Relaxed structures from a DFT study of Rh(cyclo[CH2CHCHCHCHCH]) adsorbed on Rh(211)

They can include metastable forms and reference structures, such as a clean host or a free molecule. Learned potentials proposed many of the starting structures, and made any amorphous part.

A slab (C6H7Rh73), relaxed in rev-vdW-DF2 with the first 36 atoms held:
86
Lattice="10.4379 0 0 -2.0876 10.227 0 0 0 25" pbc="T T F"
Rh 9.394 0.852 6
Rh 7.307 2.557 6
Rh 5.219 4.261 6
Rh 3.131 5.966 6
Rh 1.044 7.67 6
Rh -1.044 9.375 6
Rh 3.479 0 6.778
Rh 1.392 1.704 6.778
Rh -0.696 3.409 6.778
Rh 7.654 5.114 6.778
Rh 5.567 6.818 6.778
Rh 3.479 8.523 6.778
Rh 5.915 0.852 7.556
Rh 3.827 2.557 7.556
Rh 1.74 4.261 7.556
Rh -0.348 5.966 7.556
Rh 8.002 7.67 7.556
Rh 5.915 9.375 7.556
Rh 0 0 8.334
Rh 8.35 1.704 8.334
Rh 6.263 3.409 8.334
Rh 4.175 5.114 8.334
Rh 2.088 6.818 8.334
Rh 0 8.523 8.334
Rh 2.436 0.852 9.112
Rh 0.348 2.557 9.112
Rh 8.698 4.261 9.112
Rh 6.611 5.966 9.112
Rh 4.523 7.67 9.112
Rh 2.436 9.375 9.112
Rh 6.959 0 9.89
Rh 4.871 1.704 9.89
Rh 2.783 3.409 9.89
Rh 0.696 5.114 9.89
Rh -1.392 6.818 9.89
Rh 6.959 8.523 9.89
Rh 5.21 4.241 10.64
Rh 9.389 0.845 10.653
Rh 7.3 2.541 10.655
Rh 3.117 5.951 10.654
Rh 1.024 7.661 10.65
Rh -1.058 9.365 10.655
Rh 1.373 1.691 11.406
Rh 9.73 3.391 11.401
Rh 7.639 5.091 11.405
Rh 5.552 6.8 11.398
Rh 3.461 8.507 11.4
Rh 1.371 10.211 11.409
Rh 5.91 0.853 12.183
Rh 3.811 2.565 12.192
Rh 1.735 4.263 12.195
Rh -0.337 5.953 12.202
Rh 8.007 7.667 12.186
Rh 5.907 9.369 12.18
Rh 0.003 0.002 13.045
Rh 8.353 1.704 13.043
Rh 6.253 3.401 13.031
Rh 4.214 5.09 12.975
Rh 2.07 6.826 13.003
Rh 0.003 8.517 13.03
Rh 2.435 0.857 13.7
Rh 0.341 2.543 13.688
Rh 8.682 4.255 13.689
Rh 6.602 5.958 13.709
Rh 4.511 7.657 13.744
Rh 2.424 9.373 13.716
Rh 4.845 1.663 14.421
Rh 8.991 6.794 14.416
Rh 6.916 8.479 14.414
Rh 4.831 10.188 14.417
Rh 2.78 3.418 14.526
Rh 0.628 5.102 14.574
Rh 3.111 5.999 15.177
H 0.011 3.107 16.416
C 0.725 3.935 16.459
C 2.14 3.592 16.585
C 0.244 5.258 16.692
H 2.384 2.57 16.902
H -0.832 5.36 16.874
C 3.048 4.662 16.973
H 0.886 7.294 17.039
H 4.073 4.385 17.231
C 2.592 5.983 17.234
C 1.117 6.274 17.391
H 3.272 6.658 17.766
H 0.863 6.271 18.475

A slab (C6H7Rh73), relaxed in rev-vdW-DF2 with the first 36 atoms held:
86
Lattice="10.4379 0 0 -2.0876 10.227 0 0 0 25" pbc="T T F"
Rh 9.394 0.852 6
Rh 7.307 2.557 6
Rh 5.219 4.261 6
Rh 3.131 5.966 6
Rh 1.044 7.67 6
Rh -1.044 9.375 6
Rh 3.479 0 6.778
Rh 1.392 1.704 6.778
Rh -0.696 3.409 6.778
Rh 7.654 5.114 6.778
Rh 5.567 6.818 6.778
Rh 3.479 8.523 6.778
Rh 5.915 0.852 7.556
Rh 3.827 2.557 7.556
Rh 1.74 4.261 7.556
Rh -0.348 5.966 7.556
Rh 8.002 7.67 7.556
Rh 5.915 9.375 7.556
Rh 0 0 8.334
Rh 8.35 1.704 8.334
Rh 6.263 3.409 8.334
Rh 4.175 5.114 8.334
Rh 2.088 6.818 8.334
Rh 0 8.523 8.334
Rh 2.436 0.852 9.112
Rh 0.348 2.557 9.112
Rh 8.698 4.261 9.112
Rh 6.611 5.966 9.112
Rh 4.523 7.67 9.112
Rh 2.436 9.375 9.112
Rh 6.959 0 9.89
Rh 4.871 1.704 9.89
Rh 2.783 3.409 9.89
Rh 0.696 5.114 9.89
Rh -1.392 6.818 9.89
Rh 6.959 8.523 9.89
Rh 9.379 0.834 10.651
Rh 7.289 2.542 10.652
Rh 5.206 4.251 10.652
Rh 3.126 5.96 10.653
Rh 1.036 7.655 10.652
Rh -1.055 9.355 10.652
Rh 1.382 1.69 11.39
Rh 9.73 3.397 11.39
Rh 7.634 5.093 11.404
Rh 5.55 6.804 11.404
Rh 3.469 8.503 11.403
Rh 1.376 10.203 11.404
Rh 5.925 0.838 12.201
Rh 3.829 2.554 12.179
Rh 1.737 4.258 12.177
Rh -0.351 5.967 12.179
Rh 7.986 7.677 12.201
Rh 5.914 9.373 12.222
Rh 8.339 1.733 12.984
Rh 6.262 3.394 13.027
Rh 4.175 5.108 13.041
Rh 2.082 6.817 13.041
Rh -0.015 8.519 13.027
Rh -2.057 10.222 12.984
Rh 2.426 0.845 13.709
Rh 0.332 2.538 13.739
Rh 8.693 4.251 13.709
Rh 6.611 5.945 13.685
Rh 4.508 7.653 13.69
Rh 2.415 9.371 13.685
Rh 4.811 1.68 14.414
Rh 2.744 3.362 14.413
Rh 0.658 5.065 14.413
Rh 9.034 6.754 14.414
Rh 6.968 8.445 14.571
Rh 4.794 10.221 14.571
Rh 9.359 0.809 15.133
H 4.183 7.254 15.932
C 6.224 7.761 16.477
C 4.271 9.356 16.477
C 4.734 7.929 16.636
H 6.601 6.751 16.666
H 3.206 9.523 16.664
C 7.25 0.201 16.77
C 7.097 8.848 16.77
C 6.592 10.204 16.945
H 6.846 1.166 17.085
H 8.123 8.645 17.085
H 9.226 0.646 17.625
H 4.432 7.56 17.643

A slab (C6H7Rh73), relaxed in rev-vdW-DF2 with the first 36 atoms held:
86
Lattice="10.4379 0 0 -2.0876 10.227 0 0 0 25" pbc="T T F"
Rh 9.394 0.852 6
Rh 7.307 2.557 6
Rh 5.219 4.261 6
Rh 3.131 5.966 6
Rh 1.044 7.67 6
Rh -1.044 9.375 6
Rh 3.479 0 6.778
Rh 1.392 1.704 6.778
Rh -0.696 3.409 6.778
Rh 7.654 5.114 6.778
Rh 5.567 6.818 6.778
Rh 3.479 8.523 6.778
Rh 5.915 0.852 7.556
Rh 3.827 2.557 7.556
Rh 1.74 4.261 7.556
Rh -0.348 5.966 7.556
Rh 8.002 7.67 7.556
Rh 5.915 9.375 7.556
Rh 0 0 8.334
Rh 8.35 1.704 8.334
Rh 6.263 3.409 8.334
Rh 4.175 5.114 8.334
Rh 2.088 6.818 8.334
Rh 0 8.523 8.334
Rh 2.436 0.852 9.112
Rh 0.348 2.557 9.112
Rh 8.698 4.261 9.112
Rh 6.611 5.966 9.112
Rh 4.523 7.67 9.112
Rh 2.436 9.375 9.112
Rh 6.959 0 9.89
Rh 4.871 1.704 9.89
Rh 2.783 3.409 9.89
Rh 0.696 5.114 9.89
Rh -1.392 6.818 9.89
Rh 6.959 8.523 9.89
Rh 9.39 0.847 10.651
Rh 7.299 2.542 10.653
Rh 5.206 4.242 10.654
Rh 3.117 5.949 10.653
Rh 1.027 7.656 10.655
Rh -1.057 9.364 10.654
Rh 1.373 1.69 11.405
Rh 9.731 3.391 11.4
Rh 7.639 5.09 11.404
Rh 5.559 6.805 11.389
Rh 3.463 8.508 11.396
Rh 1.372 10.209 11.404
Rh 5.908 0.856 12.181
Rh 3.803 2.57 12.209
Rh 1.74 4.263 12.202
Rh -0.334 5.953 12.206
Rh 8.006 7.664 12.184
Rh 5.91 9.372 12.177
Rh 8.347 1.705 13.039
Rh 6.252 3.404 13.032
Rh 4.21 5.101 12.98
Rh 2.061 6.839 13.015
Rh -0.001 8.513 13.028
Rh -2.087 10.226 13.043
Rh 2.435 0.838 13.692
Rh 0.335 2.533 13.677
Rh 8.677 4.26 13.685
Rh 6.601 5.962 13.71
Rh 4.512 7.665 13.731
Rh 2.425 9.374 13.711
Rh 4.85 1.65 14.421
Rh 8.994 6.793 14.419
Rh 6.918 8.482 14.414
Rh 4.834 10.186 14.414
Rh 2.782 3.368 14.567
Rh 0.616 5.078 14.578
Rh 3.172 5.955 15.132
H -0.395 3.139 16.302
C 0.495 3.773 16.364
C 1.79 3.095 16.477
H 1.788 2.018 16.662
C 0.349 5.148 16.713
C 2.942 3.872 16.806
H -0.663 5.494 16.951
H 3.87 3.363 17.077
C 2.832 5.293 17.062
H 1.429 6.938 17.256
C 1.469 5.851 17.442
H 3.681 5.729 17.61
H 1.315 5.735 18.54

A slab (C6H7Rh73), relaxed in rev-vdW-DF2 with the first 36 atoms held:
86
Lattice="10.4379 0 0 -2.0876 10.227 0 0 0 25" pbc="T T F"
Rh 9.394 0.852 6
Rh 7.307 2.557 6
Rh 5.219 4.261 6
Rh 3.131 5.966 6
Rh 1.044 7.67 6
Rh -1.044 9.375 6
Rh 3.479 0 6.778
Rh 1.392 1.704 6.778
Rh -0.696 3.409 6.778
Rh 7.654 5.114 6.778
Rh 5.567 6.818 6.778
Rh 3.479 8.523 6.778
Rh 5.915 0.852 7.556
Rh 3.827 2.557 7.556
Rh 1.74 4.261 7.556
Rh -0.348 5.966 7.556
Rh 8.002 7.67 7.556
Rh 5.915 9.375 7.556
Rh 0 0 8.334
Rh 8.35 1.704 8.334
Rh 6.263 3.409 8.334
Rh 4.175 5.114 8.334
Rh 2.088 6.818 8.334
Rh 0 8.523 8.334
Rh 2.436 0.852 9.112
Rh 0.348 2.557 9.112
Rh 8.698 4.261 9.112
Rh 6.611 5.966 9.112
Rh 4.523 7.67 9.112
Rh 2.436 9.375 9.112
Rh 6.959 0 9.89
Rh 4.871 1.704 9.89
Rh 2.783 3.409 9.89
Rh 0.696 5.114 9.89
Rh -1.392 6.818 9.89
Rh 6.959 8.523 9.89
Rh 9.389 0.834 10.634
Rh 1.036 7.661 10.649
Rh 7.302 2.535 10.652
Rh 5.207 4.247 10.656
Rh 3.113 5.954 10.652
Rh -1.053 9.361 10.657
Rh 1.373 1.683 11.409
Rh 9.726 3.385 11.416
Rh 7.642 5.091 11.403
Rh 5.549 6.802 11.397
Rh 3.46 8.506 11.401
Rh 1.375 10.207 11.399
Rh 5.907 0.857 12.19
Rh 3.828 2.553 12.194
Rh 1.757 4.242 12.215
Rh -0.343 5.959 12.179
Rh 8.004 7.67 12.177
Rh 5.907 9.384 12.182
Rh 10.42 0.002 13.032
Rh 6.25 3.434 12.989
Rh 4.173 5.117 12.997
Rh 2.086 6.819 13.045
Rh -0.003 8.517 13.038
Rh 8.366 1.707 13.06
Rh 2.413 0.829 13.682
Rh 0.35 2.549 13.72
Rh 6.594 5.985 13.709
Rh 4.515 7.663 13.694
Rh 2.424 9.35 13.695
Rh 8.679 4.257 13.762
Rh 0.653 5.077 14.417
Rh 9.008 6.782 14.415
Rh 6.921 8.488 14.418
Rh 4.865 10.197 14.433
Rh 4.804 1.604 14.502
Rh 2.824 3.425 14.499
Rh 7.143 2.553 15.198
H 5.295 5.25 15.621
C 3.673 4.028 16.417
C 3.493 2.624 16.536
C 5.059 4.633 16.524
C 4.631 1.718 16.614
H 2.514 2.22 16.811
C 6.187 3.665 16.817
H 2.862 4.676 16.767
H 4.422 0.703 16.966
C 5.94 2.278 16.969
H 5.033 5.38 17.342
H 7.036 4.105 17.35
H 6.604 1.657 17.583

A slab (C6H7Rh73), relaxed in rev-vdW-DF2 with the first 36 atoms held:
86
Lattice="10.4379 0 0 -2.0876 10.227 0 0 0 25" pbc="T T F"
Rh 9.394 0.852 6
Rh 7.307 2.557 6
Rh 5.219 4.261 6
Rh 3.131 5.966 6
Rh 1.044 7.67 6
Rh -1.044 9.375 6
Rh 3.479 0 6.778
Rh 1.392 1.704 6.778
Rh -0.696 3.409 6.778
Rh 7.654 5.114 6.778
Rh 5.567 6.818 6.778
Rh 3.479 8.523 6.778
Rh 5.915 0.852 7.556
Rh 3.827 2.557 7.556
Rh 1.74 4.261 7.556
Rh -0.348 5.966 7.556
Rh 8.002 7.67 7.556
Rh 5.915 9.375 7.556
Rh 0 0 8.334
Rh 8.35 1.704 8.334
Rh 6.263 3.409 8.334
Rh 4.175 5.114 8.334
Rh 2.088 6.818 8.334
Rh 0 8.523 8.334
Rh 2.436 0.852 9.112
Rh 0.348 2.557 9.112
Rh 8.698 4.261 9.112
Rh 6.611 5.966 9.112
Rh 4.523 7.67 9.112
Rh 2.436 9.375 9.112
Rh 6.959 0 9.89
Rh 4.871 1.704 9.89
Rh 2.783 3.409 9.89
Rh 0.696 5.114 9.89
Rh -1.392 6.818 9.89
Rh 6.959 8.523 9.89
Rh -1.051 9.354 10.639
Rh 9.384 0.834 10.652
Rh 7.294 2.544 10.651
Rh 5.201 4.25 10.652
Rh 3.125 5.958 10.651
Rh 1.035 7.656 10.655
Rh 1.371 1.678 11.41
Rh 9.731 3.386 11.401
Rh 7.635 5.095 11.397
Rh 5.545 6.802 11.403
Rh 3.464 8.502 11.402
Rh 1.373 10.202 11.409
Rh 5.915 0.85 12.185
Rh 3.834 2.542 12.202
Rh 1.741 4.254 12.178
Rh -0.341 5.967 12.175
Rh 7.988 7.677 12.183
Rh 5.891 9.385 12.206
Rh 8.343 1.743 12.997
Rh 6.265 3.406 13.008
Rh 4.171 5.109 13.045
Rh 2.089 6.819 13.047
Rh -0.009 8.518 13.029
Rh -2.082 10.22 13.023
Rh 2.42 0.831 13.716
Rh 8.69 4.277 13.695
Rh 6.603 5.954 13.699
Rh 4.517 7.647 13.701
Rh 2.434 9.36 13.691
Rh 0.328 2.54 13.763
Rh 4.816 1.683 14.444
Rh 2.74 3.358 14.415
Rh 0.658 5.069 14.412
Rh 9.017 6.775 14.415
Rh 6.956 8.473 14.429
Rh 6.943 0.007 14.518
Rh 9.406 0.772 15.227
H 6.945 3.187 15.772
C 6.327 1.169 16.307
H 5.239 1.246 16.543
C 7.128 2.433 16.561
C 4.83 10.122 16.636
C 8.608 2.201 16.723
H 9.218 3.101 16.833
H 4.189 9.274 16.894
C 6.235 10.047 17.031
C 9.086 0.995 17.301
H 6.605 9.079 17.376
H 6.746 2.897 17.498
H 10.032 0.939 17.845
